Relaxed structures: AlP/GaP on Al0.125Ga0.875P(001)

Each layer is strained to the substrate's lattice, and an alloy is one quasirandom cell.

A superlattice of the two layers (Al6Ga6P12), relaxed in r2SCAN:
24
Lattice="3.846 0 0 0 3.846 0 0 0 32.7507" pbc="T T T"
Al 0 0 0.695
P 1.923 0 2.064
Al 1.923 1.923 3.434
P 0 1.923 4.805
Al 0 0 6.175
P 1.923 0 7.545
Al 1.923 1.923 8.916
P 0 1.923 10.286
Al 0 0 11.657
P 1.923 0 13.027
Al 1.923 1.923 14.397
P 0 1.923 15.761
Ga 0 0 17.126
P 1.923 0 18.486
Ga 1.923 1.923 19.845
P 0 1.923 21.205
Ga 0 0 22.564
P 1.923 0 23.923
Ga 1.923 1.923 25.282
P 0 1.923 26.64
Ga 0 0 27.998
P 1.923 0 29.357
Ga 1.923 1.923 30.716
P 0 1.923 32.082
